Relaxed structures from a DFT study of the aqueous equilibrium [Ir(OH)5(H2O)]⁻ ⇌ [Ir(OH)6]²⁻ + H⁺

They can include metastable forms and fragments. Learned potentials proposed many of the starting structures.

A dissolved species (6 H, 1 Ir and 6 O atoms, charge -2, doublet), relaxed in B3LYP-D4 in a continuum of water:
13
pbc="F F F"
Ir 0.031 -0.067 0.059
O -1.285 -1.43 -0.754
O 1.5 -1.424 0.026
O -0.528 -0.712 1.869
O -1.385 1.342 0.124
O 1.366 1.253 0.908
O 0.536 0.526 -1.782
H -2.195 0.956 -0.244
H 1.137 -2.229 -0.377
H 0.892 2.085 1.05
H 1.201 1.227 -1.687
H -1.239 -1.332 -1.716
H -0.03 -0.196 2.522

A dissolved species (6 H, 1 Ir and 6 O atoms, charge -2, doublet), relaxed in B3LYP-D4 in a continuum of water:
13
pbc="F F F"
Ir 0.003 0.003 0
O 1.378 0.834 -1.192
O -1.415 1.377 -0.594
O 1.424 -1.368 0.594
O -0.527 -1.234 -1.478
O 0.533 1.242 1.478
O -1.37 -0.828 1.192
H -1.414 1.405 -1.562
H 2.209 0.357 -1.042
H 1.373 -1.45 1.558
H -2.2 -0.347 1.045
H -0.016 2.038 1.4
H 0.024 -2.029 -1.401

A dissolved species (6 H, 1 Ir and 6 O atoms, charge -2, doublet), relaxed in B3LYP-D4 in a continuum of water:
13
pbc="F F F"
Ir 0.001 0 0
O -0.661 -1.952 0.051
O -1.182 0.397 1.562
O 1.478 -0.51 1.249
O 1.185 -0.398 -1.563
O -1.476 0.509 -1.249
O 0.664 1.951 -0.052
H 1.672 0.416 -1.765
H -1.666 -0.418 1.767
H -1.393 1.458 -1.429
H -0.984 -2.179 -0.833
H 0.964 2.187 0.838
H 1.398 -1.461 1.425

A dissolved species (6 H, 1 Ir and 6 O atoms, charge -2, doublet), relaxed in B3LYP-D4 in a continuum of water:
13
pbc="F F F"
Ir 0.011 -0.009 -0.081
O -1.211 -0.184 -1.657
O -1.572 0.147 1.127
O 0.074 2.035 -0.339
O -0.046 -2.059 0.132
O 1.598 -0.165 -1.292
O 1.229 0.161 1.493
H -1.399 -1.127 -1.783
H 0.563 -2.292 0.847
H 1.842 0.729 -1.577
H 1.412 1.107 1.61
H -1.809 -0.754 1.398
H -0.69 2.41 0.123

A dissolved species (6 H, 1 Ir and 6 O atoms, charge -2, doublet), relaxed in B3LYP-D4 in a continuum of water:
13
pbc="F F F"
Ir 0.105 0.025 0.052
O -0.761 1.655 0.969
O 1.556 0.055 1.43
O 1.168 1.269 -1.095
O -0.966 -1.211 1.204
O 1.063 -1.577 -0.831
O -1.355 0.009 -1.315
H 1.371 0.784 2.043
H -1.175 -0.691 -1.961
H -0.707 -2.121 0.986
H 0.907 2.169 -0.844
H -1.595 1.833 0.509
H 0.39 -2.198 -1.146

A dissolved species with 12 outer waters (30 H, 1 Ir and 18 O atoms, charge -2, doublet), relaxed in B3LYP-D4 in a continuum of water:
49
pbc="F F F"
Ir -0.104 0.85 -0.463
O -1.443 -0.176 -1.637
O 1.343 -0.429 -1.031
O -0.598 -0.369 1.049
O -1.484 2.138 0.139
O 1.252 1.86 0.717
O 0.33 2.008 -2.02
H -2.343 1.871 -0.223
H 0.95 -1.068 -1.647
H 0.757 2.479 1.274
H 1.126 2.535 -1.826
H -1.301 0.089 -2.561
H -0.161 -0.083 1.874
O -1.514 2.351 2.87
H -1.513 2.272 1.883
H -0.889 1.663 3.173
O -1.148 -2.85 -1.586
H -0.699 -3.014 -0.727
H -1.225 -1.855 -1.627
O 0.378 0.363 3.73
H 0.228 -0.456 4.224
H 1.297 0.297 3.36
O -3.965 -0.187 -0.722
H -3.05 -0.134 -1.116
H -3.795 -0.159 0.246
O 3.607 0.565 -2.076
H 2.77 0.177 -1.698
H 4.324 0.108 -1.613
O -3.908 -2.993 -1.078
H -4.042 -2.027 -0.944
H -2.941 -3.056 -1.255
O 0.012 -2.979 0.972
H -0.265 -2.023 1.024
H 0.985 -2.908 0.916
O 2.719 0.385 2.363
H 2.21 0.957 1.715
H 2.806 -0.472 1.892
O 2.656 -1.915 0.746
H 3.464 -2.248 0.329
H 2.202 -1.359 0.049
O -3.116 -0.274 1.944
H -2.183 -0.348 1.595
H -3.109 0.578 2.41
O 2.952 3.067 -0.963
H 2.358 2.688 -0.258
H 3.322 2.263 -1.388
O -0.026 0.683 -4.293
H 0.199 1.211 -3.476
H 0.574 -0.076 -4.267

A dissolved species with 12 outer waters (30 H, 1 Ir and 18 O atoms, charge -2, doublet), relaxed in B3LYP-D4 in a continuum of water:
49
pbc="F F F"
Ir -0.068 -0.302 -0.366
O -1.132 -1.761 -1.359
O 1.648 -1.213 -0.827
O -0.253 -1.47 1.227
O -1.75 0.682 0.109
O 0.944 1.172 0.663
O 0.119 0.781 -2.054
H -2.524 0.166 -0.175
H 1.439 -2.114 -1.134
H 0.548 2.011 0.374
H 1.035 1.132 -2.107
H -1.16 -1.519 -2.303
H 0.44 -1.293 1.891
O -2.3 0.985 2.729
H -2.098 0.926 1.754
H -2.906 1.735 2.822
O 2.828 1.628 -2.316
H 2.927 2.571 -2.516
H 3.188 1.524 -1.399
O 3.548 1.347 0.33
H 2.555 1.33 0.486
H 3.801 0.438 0.594
O -0.699 -0.669 -4.111
H -0.312 -0.083 -3.398
H 0.04 -1.217 -4.412
O 1.732 -1.037 3.349
H 1.253 -0.177 3.487
H 1.524 -1.59 4.116
O -1.293 3.363 0.014
H -1.556 2.415 0.096
H -1.227 3.47 -0.958
O -2.636 -1.828 2.367
H -2.784 -0.914 2.677
H -1.729 -1.759 1.954
O 0.449 1.331 3.263
H 0.657 1.3 2.282
H -0.528 1.235 3.273
O -1.113 3.039 -2.8
H -2.001 2.827 -3.122
H -0.717 2.161 -2.538
O 3.465 -1.394 1.132
H 2.784 -1.372 0.403
H 2.934 -1.299 1.95
O 0.415 -3.904 -1.365
H 0.467 -4.208 -2.283
H -0.241 -3.143 -1.382
O -3.605 -1.714 -0.313
H -3.398 -1.793 0.643
H -2.712 -1.797 -0.749

A dissolved species with 12 outer waters (30 H, 1 Ir and 18 O atoms, charge -2, doublet), relaxed in B3LYP-D4 in a continuum of water:
49
pbc="F F F"
Ir -0.354 0.735 -0.438
O -1.07 -1.06 -1.164
O 1.531 0.047 -0.347
O -0.664 0.086 1.434
O -2.186 1.502 -0.489
O 0.349 2.531 0.296
O -0.045 1.287 -2.323
H -2.843 0.797 -0.626
H 1.618 -0.828 -0.774
H -0.425 3.083 0.51
H 0.48 2.109 -2.331
H -1.027 -1.019 -2.131
H -0.236 0.702 2.056
O 0.002 -3.34 -0.536
H -0.459 -2.47 -0.784
H -0.604 -4.048 -0.797
O -3.151 -0.655 2.222
H -2.964 -1.531 2.626
H -2.253 -0.325 1.955
O -2.289 -3.147 3.244
H -1.405 -2.964 2.825
H -2.66 -3.881 2.732
O -3.683 -1.163 -0.482
H -2.733 -1.21 -0.771
H -3.614 -1.034 0.491
O 0.067 -2.435 2.089
H 0.091 -2.881 1.212
H -0.163 -1.495 1.859
O 1.75 3.592 -1.712
H 2.483 2.939 -1.736
H 1.226 3.296 -0.914
O 3.503 1.398 -1.559
H 2.776 0.896 -1.091
H 4.2 1.502 -0.895
O -2.345 3.656 1.033
H -2.638 4.388 0.47
H -2.42 2.843 0.459
O 1.077 -0.615 -3.826
H 0.686 0.129 -3.284
H 1.768 -0.201 -4.364
O 1.246 2.037 2.781
H 1.899 1.323 2.619
H 0.966 2.299 1.861
O 2.187 -2.331 -1.938
H 1.786 -1.782 -2.652
H 1.442 -2.837 -1.55
O 2.9 -0.082 1.941
H 2.4 -0.052 1.076
H 3.797 0.209 1.721

A dissolved species with 12 outer waters (30 H, 1 Ir and 18 O atoms, charge -2, doublet), relaxed in B3LYP-D4 in a continuum of water:
49
pbc="F F F"
Ir 0.056 0.022 0
O -0.9 -1.32 -1.145
O 1.667 -1.149 0.004
O -0.655 -0.992 1.646
O -1.578 1.188 -0.063
O 0.945 1.359 1.173
O 0.758 1.034 -1.651
H -2.248 0.82 0.544
H 1.497 -1.872 0.629
H 1.243 2.09 0.609
H 1.735 1.075 -1.633
H -0.876 -1.016 -2.074
H -0.028 -0.903 2.39
O 4.129 -0.327 0.359
H 3.201 -0.693 0.216
H 4.733 -1.068 0.206
O -1.238 3.804 0.393
H -2.122 4.198 0.361
H -1.39 2.823 0.282
O 3.625 1.436 -1.691
H 3.932 0.806 -0.995
H 3.985 1.085 -2.519
O -3.446 -1.906 -0.58
H -3.457 -2.857 -0.4
H -2.491 -1.7 -0.794
O -0.639 0.08 -3.694
H 0.018 0.437 -3.031
H -1.429 0.623 -3.49
O -0.118 3.511 -2.205
H -0.479 3.804 -1.342
H 0.242 2.601 -1.998
O -3.25 -0.399 1.785
H -3.495 -0.945 1.006
H -2.284 -0.62 1.895
O -2.509 1.902 -2.513
H -2.265 1.56 -1.613
H -1.835 2.601 -2.639
O 1.236 -1.113 3.826
H 0.917 -0.717 4.65
H 1.939 -0.495 3.502
O -0.317 -3.959 -0.812
H -0.465 -3.004 -1.029
H -0.637 -4 0.116
O 2.986 0.686 2.739
H 2.225 0.986 2.164
H 3.592 0.277 2.088
O -1.253 -3.565 1.803
H -2.22 -3.606 1.807
H -1.038 -2.585 1.717

A dissolved species with 12 outer waters (30 H, 1 Ir and 18 O atoms, charge -2, doublet), relaxed in B3LYP-D4 in a continuum of water:
49
pbc="F F F"
Ir 0.854 0.947 -0.281
O -0.084 -0.488 -1.422
O 2.376 -0.312 0.043
O -0.084 0.225 1.343
O -0.616 2.26 -0.545
O 1.831 2.345 0.889
O 1.753 1.612 -1.926
H -1.436 1.837 -0.864
H 2.193 -1.138 -0.432
H 1.211 3.077 1.049
H 2.504 2.188 -1.692
H 0.158 -0.337 -2.353
H 0.364 0.57 2.137
O -0.779 3.904 1.522
H -0.951 3.35 2.298
H -0.812 3.272 0.748
O 1.858 1.306 3.374
H 2.339 0.462 3.225
H 1.922 1.756 2.487
O -2.588 -1.385 -1.511
H -2.809 -1.676 -0.597
H -1.654 -1.025 -1.444
O -1.863 -3.891 -2.408
H -2.428 -4.531 -1.95
H -2.215 -3.004 -2.14
O -0.396 -2.438 1.576
H -0.235 -1.457 1.516
H -0.062 -2.781 0.714
O -2.739 0.592 1.691
H -3.033 -0.34 1.632
H -1.754 0.519 1.566
O -3.038 -2.168 1.139
H -3.563 -2.933 1.415
H -2.089 -2.383 1.358
O 3.86 3.162 -0.578
H 3.78 4.118 -0.71
H 3.112 2.921 0.05
O 0.474 -3.071 -0.99
H -0.264 -3.514 -1.459
H 0.319 -2.101 -1.179
O -3.347 1.277 -0.935
H -3.217 1.13 0.032
H -3.207 0.378 -1.302
O 3.096 -1.053 2.495
H 2.851 -0.782 1.562
H 4.063 -1.013 2.522
O 1.105 0.248 -4.088
H 1.469 0.802 -3.342
H 1.77 -0.441 -4.235

A dissolved species with 12 outer waters (30 H, 1 Ir and 18 O atoms, charge -2, doublet), relaxed in B3LYP-D4 in a continuum of water:
49
pbc="F F F"
Ir -0.21 0.308 0.065
O -1.497 -1.131 -0.65
O 1.328 -0.948 -0.116
O -0.483 -0.376 1.924
O -1.691 1.608 0.306
O 1.073 1.763 0.775
O 0.045 0.952 -1.822
H -2.525 1.243 -0.038
H 1.023 -1.778 -0.515
H 0.591 2.298 1.43
H 0.627 1.738 -1.805
H -1.061 -1.617 -1.377
H 0.233 -0.045 2.5
O -2.715 -2.93 0.883
H -2.275 -2.259 0.283
H -1.972 -3.198 1.462
O -0.272 -3.021 2.352
H -0.375 -3.12 3.309
H -0.328 -2.037 2.191
O -3.7 0.147 -1.421
H -2.914 -0.413 -1.157
H -3.318 0.719 -2.12
O -3.11 -0.657 2.601
H -3.207 -1.47 2.063
H -2.16 -0.432 2.444
O -1.082 3.046 2.458
H -1.447 2.552 1.674
H -1.188 3.982 2.234
O 3.636 -0.312 -1.191
H 2.765 -0.572 -0.762
H 4.19 -1.104 -1.133
O 1.951 -0.2 3.57
H 1.999 -1.166 3.521
H 2.573 0.117 2.872
O 3.455 1.004 1.57
H 3.779 0.503 0.801
H 2.55 1.327 1.269
O -2.114 1.608 -3.261
H -2.206 2.568 -3.174
H -1.303 1.38 -2.723
O -0.024 -2.66 -2.616
H -0.527 -2.955 -3.39
H 0.607 -1.982 -2.963
O 1.862 3.151 -1.313
H 1.616 2.69 -0.454
H 2.75 2.827 -1.523
O 1.613 -0.573 -3.369
H 1.006 0.007 -2.828
H 2.433 -0.581 -2.839
